Relaxed crystal structures

Mg2V2O7 (P21/c), relaxed in HSE06:
{"group": "P2_1/c", "cell": {"a": 6.615, "b": 8.391, "c": 9.472, "beta": 100.97}, "sites": [["Mg", "4e", 0.1473, 0.1208, 0.464], ["Mg", "4e", 0.3092, 0.111, 0.1817], ["V", "4e", 0.1912, 0.0209, 0.8145], ["V", "4e", 0.3587, 0.7427, 0.0308], ["O", "4e", 0.0301, 0.0746, 0.2469], ["O", "4e", 0.1503, 0.6227, 0.9978], ["O", "4e", 0.1727, 0.131, 0.9589], ["O", "4e", 0.2496, 0.1401, 0.6857], ["O", "4e", 0.3247, 0.627, 0.6502], ["O", "4e", 0.3873, 0.63, 0.3764], ["O", "4e", 0.4308, 0.1329, 0.4001]]}

AgInV2O7 (C2), relaxed in HSE06:
{"group": "C2", "cell": {"a": 7.351, "b": 8.769, "c": 4.952, "beta": 103.58}, "sites": [["In", "2a", 0, 0.307, 0], ["Ag", "2a", 0, 0.6976, 0], ["V", "4c", 0.2065, -0.0321, 0.4129], ["O", "2b", 0, 0.9008, 0.5], ["O", "4c", 0.3711, 0.9841, 0.7112], ["O", "4c", 0.1625, 0.1359, 0.2548], ["O", "4c", 0.2715, 0.8383, 0.2008]]}

AgGaV2O7 (C2), relaxed in HSE06:
{"group": "C2", "cell": {"a": 7.185, "b": 8.302, "c": 4.797, "beta": 103.45}, "sites": [["Ga", "2a", 0, 0.307, 0], ["Ag", "2a", 0, 0.7056, 0], ["V", "4c", 0.2081, 0.9631, 0.4118], ["O", "2b", 0, 0.8813, 0.5], ["O", "4c", 0.3723, 0.9797, 0.7226], ["O", "4c", 0.1485, 0.14, 0.251], ["O", "4c", 0.2892, 0.8339, 0.1932]]}

LuAgV2O7 (C2), relaxed in HSE06:
{"group": "C2", "cell": {"a": 7.405, "b": 8.952, "c": 5.037, "beta": 103.62}, "sites": [["Lu", "2a", 0, 0.307, 0], ["Ag", "2a", 0, 0.6934, 0], ["V", "4c", 0.2061, 0.9697, 0.4119], ["O", "2b", 0, 0.909, 0.5], ["O", "4c", 0.3708, 0.9839, 0.7038], ["O", "4c", 0.1681, 0.134, 0.2541], ["O", "4c", 0.2657, 0.8414, 0.2015]]}

TlAgV2O7 (C2), relaxed in HSE06:
{"group": "C2", "cell": {"a": 7.399, "b": 8.996, "c": 5, "beta": 103.66}, "sites": [["Tl", "2a", 0, 0.307, 0], ["Ag", "2a", 0, 0.6959, 0], ["V", "4c", 0.2082, 0.9733, 0.4122], ["O", "2b", 0, 0.919, 0.5], ["O", "4c", 0.3733, 0.9881, 0.7074], ["O", "4c", 0.1768, 0.1367, 0.2506], ["O", "4c", 0.2632, 0.8401, 0.2066]]}

AgGaV2O7 (P21/c), relaxed in HSE06:
{"group": "P2_1/c", "cell": {"a": 7.898, "b": 10.011, "c": 8.572, "beta": 112.26}, "sites": [["Ag", "4e", 0.1105, 0.2735, 0.0921], ["Ga", "4e", 0.2343, 0.6043, 0.753], ["V", "4e", 0.4609, 0.6345, 0.1989], ["V", "4e", 0.1451, 0.575, 0.3158], ["O", "4e", 0.359, 0.5332, 0.3122], ["O", "4e", 0.3399, 0.6172, 0.9946], ["O", "4e", 0.6804, 0.5826, 0.2507], ["O", "4e", 0.4523, 0.7922, 0.2577], ["O", "4e", 0.148, 0.5972, 0.5091], ["O", "4e", 0.991, 0.4561, 0.2187], ["O", "4e", 0.0866, 0.719, 0.206]]}

AgScV2O7 (P21/c), relaxed in HSE06:
{"group": "P2_1/c", "cell": {"a": 8.044, "b": 10.324, "c": 8.776, "beta": 113.07}, "sites": [["Ag", "4e", 0.1148, 0.2708, 0.1022], ["Sc", "4e", 0.2287, 0.6029, 0.7466], ["V", "4e", 0.4674, 0.6388, 0.2018], ["V", "4e", 0.145, 0.5763, 0.3014], ["O", "4e", 0.3619, 0.5428, 0.3086], ["O", "4e", 0.3527, 0.6189, 0.0001], ["O", "4e", 0.6857, 0.5892, 0.2592], ["O", "4e", 0.4565, 0.7926, 0.2524], ["O", "4e", 0.1443, 0.5985, 0.489], ["O", "4e", 1.0029, 0.4533, 0.2108], ["O", "4e", 0.0775, 0.715, 0.192]]}

KAgSc2V4O14 (Pc), relaxed in HSE06:
{"group": "Pc", "cell": {"a": 8.212, "b": 10.61, "c": 8.94, "beta": 111.05}, "sites": [["Ag", "2a", 0.0242, 0.0805, 0.0437], ["K", "2a", 0.8415, 0.4453, 0.9057], ["Sc", "2a", 0.2412, 0.355, 0.7528], ["Sc", "2a", 0.7558, 0.1477, 0.2407], ["V", "2a", 0.4462, 0.3811, 0.1966], ["V", "2a", 0.5556, 0.1209, 0.7975], ["V", "2a", 0.1359, 0.3359, 0.3159], ["V", "2a", 0.8675, 0.1637, 0.6802], ["O", "2a", 0.3385, 0.2931, 0.3045], ["O", "2a", 0.6726, 0.2151, 0.701], ["O", "2a", 0.3343, 0.3694, 1.0014], ["O", "2a", 0.6704, 0.1313, -0.0056], ["O", "2a", 0.6504, 0.3252, 0.242], ["O", "2a", 0.3573, 0.1821, 0.7536], ["O", "2a", 0.4552, 0.5317, 0.2549], ["O", "2a", 0.5519, 0.972, 0.7368], ["O", "2a", 0.1418, 0.3496, 0.5024], ["O", "2a", 0.8484, 0.1487, 0.49], ["O", "2a", 0.9815, 0.2291, 0.2137], ["O", "2a", 0.0192, 0.2702, 0.773], ["O", "2a", 0.0823, 0.4762, 0.2255], ["O", "2a", 0.9202, 0.0223, 0.776]]}

KAgSc2V4O14 (P2), relaxed in HSE06:
{"group": "P2", "cell": {"a": 7.369, "b": 8.803, "c": 4.884, "beta": 102.42}, "sites": [["Sc", "1a", 0, 0.307, 0], ["Ag", "1a", 0, 0.6978, 0], ["Sc", "1c", 0.5, 0.8, 0], ["K", "1c", 0.5, 0.1972, 0], ["V", "2e", 0.2053, 0.9659, 0.4037], ["V", "2e", 0.7072, 0.4694, 0.4274], ["O", "1b", 0, 0.9001, 0.5], ["O", "1d", 0.5, 0.3875, 0.5], ["O", "2e", 0.3692, 0.9685, 0.6974], ["O", "2e", 0.8619, 0.4857, 0.7315], ["O", "2e", 0.1643, 0.1371, 0.2482], ["O", "2e", 0.6506, 0.6347, 0.2628], ["O", "2e", 0.2699, 0.841, 0.1795], ["O", "2e", 0.7923, 0.3491, 0.2206]]}

KAgSc2V4O14 (P21), relaxed in HSE06:
{"group": "P2_1", "cell": {"a": 8.239, "b": 10.606, "c": 8.931, "beta": 110.78}, "sites": [["Ag", "2a", 0.0197, 0.3314, 0.7963], ["K", "2a", 0.8336, 0.6977, 0.6616], ["Sc", "2a", 0.2408, 0.6029, 0.5078], ["Sc", "2a", 0.7553, 0.3968, 0.9959], ["V", "2a", 0.4447, 0.6303, 0.9479], ["V", "2a", 0.5561, 0.371, 0.5502], ["V", "2a", 0.1344, 0.5862, 0.0677], ["V", "2a", 0.8673, 0.4139, 0.4324], ["O", "2a", 0.3322, 0.5409, 0.0514], ["O", "2a", 0.67, 0.4638, 0.4506], ["O", "2a", 0.3338, 0.6187, 0.7519], ["O", "2a", 0.6681, 0.3823, 0.7459], ["O", "2a", 0.6446, 0.5706, 0.9925], ["O", "2a", 0.3544, 0.4273, 0.5041], ["O", "2a", 0.4483, 0.7805, 0.0046], ["O", "2a", 0.5484, 0.2212, 0.4896], ["O", "2a", 0.1505, 0.5953, 0.2581], ["O", "2a", 0.8572, 0.3968, 0.2452], ["O", "2a", 0.9783, 0.4813, 0.9665], ["O", "2a", 0.0184, 0.5199, 0.527], ["O", "2a", 0.0833, 0.7289, 0.9822], ["O", "2a", 0.9198, 0.2732, 0.5294]]}
